Relaxed structures from a DFT study of an O dangling bond (backed by three Hf) near the interface of amorphous HfO2 on monolayer WS2

They can include metastable forms and reference structures, such as a clean host or a free molecule. Learned potentials proposed many of the starting structures, and made any amorphous part.

A reaction's end (H10Hf46O96S32W16), relaxed in HSE06+D3(BJ):
200
Lattice="12.6808 0 0 0 10.9819 0 0 0 19.6542" pbc="T T T"
S 1.212 6.786 1.542
S 10.723 6.783 1.542
S 2.8 9.548 1.55
S 12.307 9.547 1.533
S 1.206 1.297 1.561
S 4.371 1.3 1.561
S 7.547 1.299 1.563
S 10.719 1.303 1.59
S 2.787 4.035 1.569
S 5.96 4.037 1.559
S 9.144 4.036 1.567
S 12.31 4.037 1.558
S 4.365 6.803 1.575
S 7.554 6.784 1.568
S 5.955 9.543 1.575
S 9.116 9.566 1.59
W 2.787 0.387 3.115
W 5.957 0.388 3.117
W 9.12 0.395 3.131
W 12.312 0.375 3.115
W 1.208 3.124 3.122
W 4.377 3.128 3.114
W 7.546 3.131 3.108
W 10.729 3.142 3.126
W 2.79 5.872 3.107
W 5.963 5.873 3.11
W 9.136 5.875 3.104
W 12.312 5.876 3.097
W 1.211 8.619 3.086
W 4.374 8.628 3.117
W 7.535 8.616 3.114
W 10.729 8.617 3.082
S 1.215 6.795 4.649
S 10.719 6.792 4.636
S 9.138 9.508 4.631
S 12.315 9.513 4.63
S 1.2 1.288 4.666
S 4.372 1.3 4.667
S 7.53 1.311 4.674
S 10.717 1.301 4.667
S 2.8 4.048 4.666
S 5.964 4.048 4.657
S 9.13 4.055 4.664
S 12.315 4.067 4.663
S 4.378 6.789 4.656
S 7.55 6.786 4.656
S 2.781 9.531 4.657
S 5.959 9.536 4.675
H 9.032 10.124 6.699
H 11.272 7.456 6.97
H 9.012 3.42 7.15
O 2.494 2.064 7.232
O 12.059 2.594 7.348
O 11.905 10.687 7.274
O 12.142 7.543 7.367
O 9.162 10.795 7.374
H 6.3 5.448 7.471
Hf 10.728 1.216 7.558
O 1.606 4.793 7.628
O 6.73 6.311 7.577
O 3.64 6.646 7.67
O 5.337 3.915 7.823
O 4.316 9.828 7.831
O 8.947 2.838 7.921
O 1.914 9.811 7.968
Hf 3.105 0.554 8.326
O 5.186 1.124 8.268
Hf 1.047 2.885 8.342
Hf 3.603 4.756 8.308
O 11.016 5.031 8.341
Hf 12.66 9.315 8.411
O 7.576 9.002 8.501
Hf 0.11 5.852 8.574
Hf 3.255 8.262 8.639
Hf 6.6 2.625 8.676
Hf 5.99 10.241 8.849
O 1.294 7.553 9.067
O 7.51 0.701 9.266
O 1.066 1.15 9.31
Hf 7.221 7.07 9.274
O 9.122 6.453 9.446
O 10.719 8.859 9.421
Hf 9.118 10.073 9.421
O 10.475 0.738 9.457
O 2.973 3.236 9.604
O 7.505 4.411 9.584
Hf 9.629 4.427 9.613
O 5.313 8.109 9.577
O 0.564 4.284 9.886
O 3.737 5.555 10.197
O 3.182 0.205 10.329
O 0.452 9.742 10.363
O 5.975 2.568 10.544
O 12.215 6.568 10.465
O 11.121 3.212 10.594
O 3.075 8.314 10.754
O 5.805 10.581 10.781
O 8.472 8.554 10.872
O 8.572 2.667 11.044
Hf 10.236 7.367 10.955
O 6.511 6.242 11.095
Hf 1.186 0.557 11.2
Hf 0.89 7.98 11.181
Hf 10.325 1.588 11.339
Hf 4.64 7.009 11.291
O 8.899 10.943 11.329
Hf 7.124 1.085 11.428
O 10.277 5.361 11.388
Hf 2.997 4.007 11.482
Hf 6.887 4.184 11.584
Hf 12.219 4.687 11.639
Hf 4.06 10.223 11.866
O 1.538 5.413 11.979
O 1.825 2.327 12.107
O 11.655 8.287 12.138
O 12.061 0.796 12.216
O 4.939 4.25 12.32
O 5.233 8.616 12.51
O 2.095 10.261 12.483
Hf 8.293 9.321 12.777
O 4.578 0.69 13.022
O 9.307 7.421 13.025
O 1.56 7.898 13.022
O 6.911 2.453 13.065
O 8.224 4.717 13.083
O 3.801 6.541 13.134
O 7.15 10.889 13.166
O 9.834 1.73 13.321
O 12.34 3.615 13.379
O 9.968 9.858 13.566
O 2.828 4.05 13.7
O 12.229 6.19 13.692
Hf 1.814 6.09 13.988
Hf 1.361 2.628 14.146
Hf 11.09 7.982 14.078
Hf 11.199 0.401 14.167
O 6.078 5.995 14.229
Hf 8.588 3.055 14.317
Hf 5.025 7.749 14.339
Hf 5.94 0.961 14.414
O 7.215 8.347 14.421
Hf 1.635 9.479 14.372
Hf 4.685 4.516 14.46
Hf 8.113 6.335 14.455
O 12.293 9.638 14.519
O 1.756 0.574 14.662
O 3.591 9.123 14.821
O 4.847 2.548 15.146
Hf 11.612 4.818 15.211
O 10.058 6.231 15.186
O 0.988 4.584 15.332
O 12.485 1.784 15.358
O 1.372 7.565 15.358
O 10.236 3.305 15.478
O 3.493 5.897 15.476
O 7.598 1.778 15.555
O 7.883 4.587 15.557
O 5.752 10.346 15.6
O 10.223 0.557 15.855
O 10.098 8.723 15.927
O 2.323 2.625 16.1
O 5.248 7.844 16.403
O 12.064 6.483 16.528
Hf 6.997 8.976 16.535
O 5.346 4.562 16.581
O 7.913 7.051 16.583
O 1.7 9.706 16.624
Hf 1.345 0.762 16.71
Hf 3.87 9.535 16.845
Hf 11.284 2.107 17.061
Hf 4.295 2.467 17.101
O 11.893 4.073 17.181
Hf 10.303 7.158 17.192
O 3.377 0.577 17.296
Hf 1.291 3.998 17.3
Hf 0.94 7.727 17.253
O 12.159 0.181 17.439
Hf 7.272 5.082 17.373
Hf 10.411 10.174 17.403
O 8.158 10.386 17.354
Hf 7.834 1.51 17.517
Hf 3.863 5.993 17.465
O 3.096 7.935 17.825
O 5.866 1.535 17.901
O 1.741 5.91 17.879
O 11.855 8.526 17.874
O 0.64 2.236 18.03
O 3.327 3.993 18.049
O 7.841 3.403 18.127
O 5.538 9.754 18.087
O 9.807 1.304 18.218
O 9.227 5.657 18.228
H 5.665 10.714 18.228
O 5.691 5.983 18.576
O 9.612 8.577 18.628
H 9.619 4.898 18.666
H 7.222 7.892 18.795
H 6.805 8.51 18.918
H 8.698 8.673 18.888
H 5.801 6.477 19.39

A reaction's end (H10Hf46O96S32W16), relaxed in HSE06+D3(BJ):
200
Lattice="12.6808 0 0 0 10.9819 0 0 0 19.6542" pbc="T T T"
S 1.171 6.755 1.54
S 10.683 6.754 1.545
S 2.76 9.515 1.549
S 12.265 9.516 1.536
S 1.165 1.264 1.56
S 4.333 1.266 1.559
S 7.51 1.266 1.564
S 10.679 1.27 1.593
S 2.747 4.001 1.565
S 5.922 4.005 1.556
S 9.105 4.006 1.568
S 12.269 4.006 1.556
S 4.326 6.77 1.57
S 7.516 6.754 1.569
S 5.917 9.51 1.575
S 9.076 9.534 1.595
W 12.274 0.344 3.117
W 2.748 0.354 3.113
W 5.918 0.355 3.116
W 9.081 0.363 3.135
W 1.168 3.092 3.12
W 4.338 3.095 3.11
W 7.507 3.1 3.108
W 10.69 3.111 3.126
W 2.751 5.839 3.102
W 5.923 5.84 3.107
W 9.098 5.843 3.106
W 12.273 5.845 3.097
W 1.171 8.587 3.086
W 4.334 8.595 3.115
W 7.494 8.584 3.117
W 10.689 8.586 3.087
S 1.177 6.762 4.646
S 10.682 6.76 4.64
S 9.097 9.476 4.637
S 12.276 9.482 4.632
S 1.164 1.258 4.666
S 4.333 1.268 4.665
S 7.489 1.28 4.675
S 10.681 1.272 4.668
S 2.761 4.017 4.661
S 5.922 4.016 4.654
S 9.09 4.023 4.664
S 12.277 4.036 4.662
S 4.338 6.755 4.652
S 7.508 6.753 4.656
S 2.742 9.499 4.656
S 5.917 9.504 4.675
H 9.03 10.125 6.7
H 11.275 7.461 6.977
H 9.017 3.422 7.149
O 2.498 2.067 7.229
O 12.066 2.597 7.347
O 11.918 10.693 7.272
O 12.149 7.548 7.367
O 9.173 10.795 7.373
H 6.308 5.454 7.476
Hf 10.736 1.217 7.555
O 1.616 4.799 7.627
O 6.737 6.317 7.582
O 3.649 6.653 7.672
O 5.348 3.923 7.824
O 4.326 9.836 7.83
O 8.954 2.842 7.921
O 1.924 9.819 7.969
Hf 3.114 0.561 8.325
O 5.195 1.132 8.268
Hf 1.055 2.891 8.34
Hf 3.613 4.763 8.31
O 11.027 5.037 8.341
Hf 12.67 9.321 8.411
O 7.585 9.008 8.501
Hf 0.121 5.858 8.574
Hf 3.265 8.27 8.639
Hf 6.611 2.632 8.676
Hf 6 10.248 8.85
O 1.304 7.561 9.066
O 7.52 0.707 9.266
O 1.077 1.158 9.31
Hf 7.231 7.077 9.277
O 9.133 6.459 9.446
O 10.729 8.865 9.421
Hf 9.128 10.078 9.421
O 10.484 0.743 9.455
O 2.983 3.242 9.603
O 7.515 4.418 9.585
Hf 9.639 4.433 9.613
O 5.323 8.117 9.578
O 0.574 4.29 9.885
O 3.749 5.561 10.199
O 3.193 0.211 10.328
O 0.463 9.749 10.363
O 5.986 2.575 10.544
O 12.226 6.574 10.465
O 11.132 3.218 10.593
O 3.084 8.32 10.753
O 5.816 10.589 10.781
O 8.482 8.56 10.873
O 8.584 2.673 11.042
Hf 10.247 7.373 10.955
O 6.521 6.249 11.097
Hf 1.197 0.564 11.199
Hf 0.9 7.987 11.181
Hf 10.336 1.594 11.337
Hf 4.651 7.017 11.291
O 8.91 10.949 11.329
Hf 7.136 1.091 11.428
O 10.289 5.366 11.387
Hf 3.01 4.013 11.482
Hf 6.898 4.191 11.585
Hf 12.231 4.693 11.638
Hf 4.071 10.231 11.867
O 1.55 5.419 11.978
O 1.837 2.334 12.108
O 11.667 8.295 12.137
O 12.073 0.803 12.214
O 4.95 4.256 12.322
O 5.243 8.624 12.51
O 2.107 10.269 12.483
Hf 8.305 9.328 12.777
O 4.59 0.699 13.021
O 9.319 7.429 13.025
O 1.572 7.905 13.021
O 6.924 2.461 13.065
O 8.236 4.725 13.083
O 3.813 6.548 13.135
O 7.161 10.896 13.166
O 9.846 1.737 13.32
O 12.352 3.622 13.379
O 9.98 9.866 13.565
O 2.84 4.058 13.7
O 12.242 6.198 13.692
Hf 1.827 6.097 13.987
Hf 1.374 2.636 14.146
Hf 11.103 7.989 14.078
Hf 11.212 0.409 14.166
O 6.09 6.002 14.229
Hf 8.601 3.063 14.316
Hf 5.037 7.756 14.339
Hf 5.952 0.969 14.414
O 7.228 8.355 14.421
Hf 1.648 9.486 14.371
Hf 4.697 4.524 14.46
Hf 8.125 6.342 14.455
O 12.305 9.646 14.518
O 1.769 0.582 14.662
O 3.604 9.131 14.82
O 4.859 2.556 15.146
Hf 11.625 4.826 15.21
O 10.071 6.239 15.186
O 1.001 4.592 15.332
O 12.498 1.792 15.358
O 1.385 7.573 15.357
O 10.249 3.313 15.477
O 3.505 5.905 15.477
O 7.611 1.785 15.555
O 7.896 4.595 15.557
O 5.765 10.354 15.6
O 10.236 0.565 15.854
O 10.111 8.731 15.926
O 2.336 2.633 16.1
O 5.261 7.852 16.402
O 12.077 6.491 16.528
Hf 7.01 8.984 16.535
O 5.359 4.57 16.582
O 7.926 7.06 16.584
O 1.714 9.714 16.624
Hf 1.359 0.77 16.71
Hf 3.884 9.543 16.844
Hf 11.297 2.116 17.06
Hf 4.308 2.476 17.102
O 11.906 4.081 17.181
Hf 10.316 7.167 17.192
O 3.39 0.585 17.296
Hf 1.305 4.006 17.3
Hf 0.954 7.735 17.253
O 12.172 0.19 17.44
Hf 7.285 5.09 17.373
Hf 10.426 10.183 17.402
O 8.172 10.393 17.354
Hf 7.847 1.518 17.516
Hf 3.876 6.001 17.466
O 3.109 7.944 17.824
O 5.879 1.542 17.901
O 1.754 5.918 17.879
O 11.87 8.534 17.872
O 0.653 2.245 18.029
O 3.34 4.001 18.05
O 7.852 3.411 18.127
O 5.553 9.761 18.086
O 9.82 1.314 18.216
O 9.241 5.664 18.227
H 5.68 10.721 18.227
O 5.704 5.992 18.576
O 9.629 8.588 18.627
H 9.635 4.903 18.66
H 7.24 7.9 18.808
H 6.824 8.518 18.928
H 8.715 8.686 18.887
H 5.82 6.485 19.389
